Relaxed structures: CsRbAg2SSe

In CsRbAg2SSe, a fraction x of the Ag atoms was replaced by Au. Every composition used one cell of 12 atoms with 4 of these sites, and the atoms and the lattice relaxed.

CsRbAg2SSe (Pm), relaxed in HSE06 (VASP):
{"group": "Pm", "cell": {"a": 5.222, "b": 5.603, "c": 8.272, "beta": 108.34}, "sites": [["Ag", "2c", 0.638, 0.2505, 0.2761], ["Cs", "1b", 0.2986, 0.5, 0.5974], ["Rb", "1a", 0.9897, 0, 0.9791], ["S", "1b", 0.5163, 0.5, 0.0326], ["Se", "1a", 0.7685, 0, 0.537]]}

CsRbAg2SSe (Pm), relaxed in PBEsol (VASP) (doubtful: it relaxed to a cell whose proportions differ from the given one's by over 8%):
{"group": "Pm", "cell": {"a": 5.091, "b": 5.48, "c": 8.126, "beta": 108.24}, "sites": [["Ag", "2c", 0.6378, 0.2504, 0.2756], ["Cs", "1b", 0.2962, 0.5, 0.5924], ["Rb", "1a", 0.9927, 0, 0.9852], ["S", "1b", 0.5143, 0.5, 0.0289], ["Se", "1a", 0.7703, 0, 0.5405]]}

CsRbAg2SSe (started in Pm), relaxed in r2SCAN (VASP):
{"group": "Amm2", "cell": {"a": 5.529, "b": 5.123, "c": 15.698}, "sites": [["Ag", "4c", 0.2503, 0, 0.362], ["Cs", "2b", 0.5, 0, 0.7031], ["Rb", "2a", 0, 0, 0.0084], ["S", "2b", 0.5, 0, 0.4847], ["Se", "2a", 0, 0, 0.2304]]}

Cs2Rb2Ag3AuS2Se2 (P1), relaxed in PBEsol (VASP) (doubtful: it relaxed to a cell whose proportions differ from the given one's by over 8%):
12
Lattice="5.126 -0.0445 -5.5184 5.1243 0.043 5.5167 -2.5612 -7.6565 -0.0608" pbc="T T T"
Cs 2.579 -3.18 -2.788
S 0.002 -7.479 -2.703
S 5.127 -7.439 -2.729
Ag 0 -5.533 -1.396
Au 5.127 -5.546 -1.394
Rb 5.141 -0.085 -0.172
Se -0.001 -3.489 -0.031
Se 5.126 -3.534 -0.013
Ag 0.001 -5.534 1.35
Ag 5.125 -5.582 1.383
Cs 2.547 -3.128 2.727
Rb 5.109 -0.039 5.357

Cs2Rb2Ag3AuS2Se2 (P1), relaxed in r2SCAN (VASP):
12
Lattice="5.1482 -0.0292 -5.5679 5.1473 0.027 5.567 -2.5721 -7.7822 -0.0388" pbc="T T T"
Cs 2.591 -3.218 -2.799
S 0 -7.585 -2.733
S 5.15 -7.535 -2.748
Ag -0.002 -5.627 -1.4
Au 5.152 -5.636 -1.398
Rb 5.169 -0.1 -0.126
Se 0 -3.558 -0.029
Se 5.152 -3.609 -0.012
Ag 5.148 -5.671 1.405
Ag 0.002 -5.62 1.366
Cs 2.559 -3.175 2.762
Rb 5.126 -0.069 5.451

CsRbAgAuSSe (P1), relaxed in HSE06 (VASP) (doubtful: the cells may differ in a second way, such as a distortion that only some of them made, so their differences needn't come from the stated change):
12
Lattice="5.3442 -0.0987 -5.7257 5.3467 0.1 5.7279 -2.6736 -7.6838 -0.1397" pbc="T T T"
Cs 2.671 -3.214 -2.936
S 0 -7.47 -2.749
S 5.346 -7.47 -2.748
Au -0.001 -5.549 -1.44
Au 5.345 -5.549 -1.439
Rb 5.346 -0.11 -0.43
Se -0.002 -3.547 -0.048
Se 5.344 -3.546 -0.047
Ag 0 -5.577 1.419
Ag 5.345 -5.576 1.42
Cs 2.672 -3.115 2.791
Rb 5.347 -0.011 5.297

CsRbAgAuSSe (P1), relaxed in PBEsol (VASP) (doubtful: it relaxed to a cell whose proportions differ from the given one's by over 8%):
12
Lattice="5.1582 -0.0494 -5.5513 5.1587 0.0477 5.5518 -2.5778 -7.5979 -0.0683" pbc="T T T"
Cs 2.581 -3.186 -2.798
S 0.002 -7.406 -2.702
S 5.16 -7.407 -2.702
Au 0.001 -5.495 -1.395
Au 5.159 -5.496 -1.395
Rb 5.158 -0.053 -0.236
Se 0 -3.477 -0.024
Se 5.159 -3.478 -0.024
Ag 0.001 -5.521 1.38
Ag 5.159 -5.522 1.38
Cs 2.581 -3.138 2.753
Rb 5.158 -0.004 5.315

CsRbAgAuSSe (P1), relaxed in r2SCAN (VASP):
12
Lattice="5.1783 -0.0369 -5.6057 5.1792 0.0355 5.6065 -2.5882 -7.7157 -0.0511" pbc="T T T"
Cs 2.591 -3.22 -2.815
S -0.001 -7.499 -2.725
S 5.178 -7.5 -2.724
Au 0.001 -5.581 -1.404
Au 5.179 -5.581 -1.403
Rb 5.178 -0.064 -0.195
Se 0.003 -3.546 -0.031
Se 5.181 -3.547 -0.031
Ag 0.001 -5.604 1.397
Ag 5.18 -5.605 1.397
Cs 2.591 -3.183 2.791
Rb 5.178 -0.028 5.411

Cs2Rb2AgAu3S2Se2 (P1), relaxed in PBEsol (VASP) (doubtful: it relaxed to a cell whose proportions differ from the given one's by over 8%):
12
Lattice="5.1532 -0.0295 -5.5905 5.1535 0.0283 5.5908 -2.5758 -7.5391 -0.0419" pbc="T T T"
S 5.159 -7.314 -2.766
Cs 2.593 -3.19 -2.817
S -0.003 -7.367 -2.744
Au 0 -5.463 -1.432
Au 5.155 -5.458 -1.373
Rb 5.118 -0.014 -0.14
Se 0.001 -3.463 -0.022
Se 5.152 -3.438 -0.003
Au 0.005 -5.467 1.391
Ag 5.149 -5.488 1.393
Cs 2.562 -3.153 2.781
Rb 5.188 0.025 5.457

Cs2Rb2AgAu3S2Se2 (P1), relaxed in r2SCAN (VASP):
12
Lattice="5.1776 -0.0222 -5.6617 5.1767 0.0192 5.6609 -2.5863 -7.6409 -0.0307" pbc="T T T"
S 5.183 -7.382 -2.796
Cs 2.608 -3.229 -2.847
Au -0.001 -5.542 -1.454
Au 5.182 -5.528 -1.379
Rb 5.14 -0.02 -0.115
Se 0.005 -3.539 -0.025
Se 5.18 -3.494 -0.006
Ag 5.172 -5.56 1.412
Au 0.007 -5.542 1.411
Cs 2.574 -3.189 2.823
S 5.17 -7.433 2.881
Rb 5.212 0.004 5.549

CsRbAu2SSe (Pm), relaxed in HSE06 (VASP):
{"group": "Pm", "cell": {"a": 5.306, "b": 5.811, "c": 7.986, "beta": 109.35}, "sites": [["Au", "2c", 0.6372, 0.2501, 0.2743], ["Cs", "1b", 0.2887, 0.5, 0.5777], ["Rb", "1a", 0.0011, 0, 0.0018], ["S", "1b", 0.5168, 0.5, 0.0338], ["Se", "1a", 0.7682, 0, 0.5363]]}

CsRbAu2SSe (Pm), relaxed in PBEsol (VASP) (doubtful: it relaxed to a cell whose proportions differ from the given one's by over 8%):
{"group": "Pm", "cell": {"a": 5.164, "b": 5.63, "c": 7.911, "beta": 109.04}, "sites": [["Au", "2c", 0.6371, 0.2497, 0.2741], ["Cs", "1b", 0.2872, 0.5, 0.5748], ["Rb", "1a", 0.0023, 0, 0.0044], ["S", "1b", 0.5146, 0.5, 0.0282], ["Se", "1a", 0.7709, 0, 0.5426]]}

CsRbAu2SSe (Pm), relaxed in r2SCAN (VASP):
{"group": "Pm", "cell": {"a": 5.191, "b": 5.718, "c": 7.995, "beta": 108.94}, "sites": [["Au", "2c", 0.6371, 0.2496, 0.2742], ["Cs", "1b", 0.2876, 0.5, 0.5754], ["Rb", "1a", 0.0018, 0, 0.0035], ["S", "1b", 0.5157, 0.5, 0.0312], ["Se", "1a", 0.7698, 0, 0.5397]]}
